Relaxed surfaces of BaBi2O4 (C2/c)

Miller indices refer to the conventional cell with roughly a = 17.7 Å, b = 12.4 Å, c = 13.4 Å, beta = 126.1°. A slab's termination, or an adsorbate's site, needn't be the most stable one. Unless it was free, the lattice is the bulk crystal's, which may come from another functional.

A (110) slab (16 Ba, 32 Bi and 64 O atoms), relaxed in r2SCAN:
112
Lattice="10.9481 0 0 4.2344 11.8999 0 0 0 34.0547" pbc="T T F"
Bi 6.028 3.833 7.967
Ba 10.124 2.095 8.268
O 7.983 3.482 8.346
O 5.773 5.798 8.525
O 5.156 11.865 8.816
Bi 2.628 1.073 9.026
O 1.616 2.852 9.126
Bi 11.188 10.835 9.164
O 13.293 11.808 9.169
Bi 3.645 10.184 9.388
O 9.874 9.119 9.85
O 12.52 9.319 9.863
O 5.453 3.597 10.014
Bi 7.585 8.069 10.034
Bi 11.083 7.393 10.123
O 9.068 6.623 10.229
Bi 4.674 5.569 10.457
O 10.221 2.714 10.703
Ba 8.148 4.381 10.914
O 10.794 11.86 10.883
O 2.547 1.236 11.107
O 6.331 6.561 11.22
O 3.93 10.334 11.436
Bi 1.173 2.928 11.457
O 7.677 9.111 11.795
Ba 9.011 0.673 11.9
Ba 5.152 1.897 12.056
O 11.18 7.372 12.197
O 4.312 4.446 12.477
Ba 10.102 9.881 12.575
Ba 6.21 11.1 12.716
O 7.536 2.7 12.839
O 11.355 1.521 13.083
Bi 14.037 8.903 13.052
O 12.733 10.545 13.447
O 8.856 5.23 13.468
Ba 6.996 7.422 13.712
O 8.697 11.83 13.722
O 4.951 9.136 13.901
Bi 10.537 6.279 14.113
Bi 4.195 4.392 14.537
O 9.596 8.095 14.491
Bi 7.683 3.66 14.646
O 2.781 2.511 14.682
O 5.427 2.679 14.805
O 6.238 5.202 14.854
Bi 0.652 1.655 15.154
O 1.964 0.062 15.384
Bi 4.052 0.953 15.435
O 13.455 8.905 15.381
Bi 12.56 10.823 15.639
O 10.078 0.014 15.735
O 9.573 6.103 16.298
O 7.215 8.283 16.336
Ba 5.037 9.807 16.442
Bi 9.21 8.17 16.725
Bi 13.074 7.736 17.33
Ba 6.298 6.099 17.613
O 4.12 7.624 17.718
O 12.71 9.803 17.757
O 7.971 3.993 18.32
Bi 9.723 5.083 18.416
Bi 3.049 3.053 18.62
O 5.137 3.944 18.67
O 8.829 7.002 18.674
Bi 6.449 2.351 18.901
O 1.674 1.328 19.249
O 5.097 10.704 19.201
Bi 10.366 0.346 19.409
O 4.32 1.495 19.373
Bi 7.14 11.514 19.518
O 12.688 7.811 19.563
Bi 11.746 9.627 19.942
O 6.384 6.77 20.154
O 2.639 4.076 20.333
Ba 4.34 8.484 20.343
O 9.551 5.361 20.607
O 13.427 10.676 20.586
O 6.694 2.485 20.972
Bi 8.247 7.004 21.002
O 10.514 1.307 21.216
Ba 5.125 4.806 21.339
Ba 12.182 6.026 21.48
O 7.024 11.46 21.578
O 11.104 8.534 21.857
Ba 1.949 2.109 21.999
Ba 9.038 3.333 22.155
O 3.659 6.795 22.26
Bi 5.928 1.078 22.598
O 7.406 5.572 22.619
O 5.004 9.346 22.835
O 4.554 2.77 22.948
Ba 14.136 11.525 23.141
O 11.49 4.046 23.171
O 7.829 1.292 23.352
Bi 6.662 10.338 23.598
O 13.215 9.283 23.826
Bi 11.2 8.514 23.932
O 1.648 0.409 24.04
Bi 3.75 7.837 24.021
O 9.764 6.588 24.192
O 12.41 6.787 24.205
Bi 7.691 5.722 24.666
O 5.485 1.154 24.928
O 8.991 4.098 24.885
Bi 11.096 5.071 24.891
Bi 4.473 2.933 25.028
O 6.18 4.041 25.239
O 5.563 10.109 25.53
O 10.066 0.524 25.708
Ba 7.926 1.912 25.786
Bi 1.073 0.174 26.088
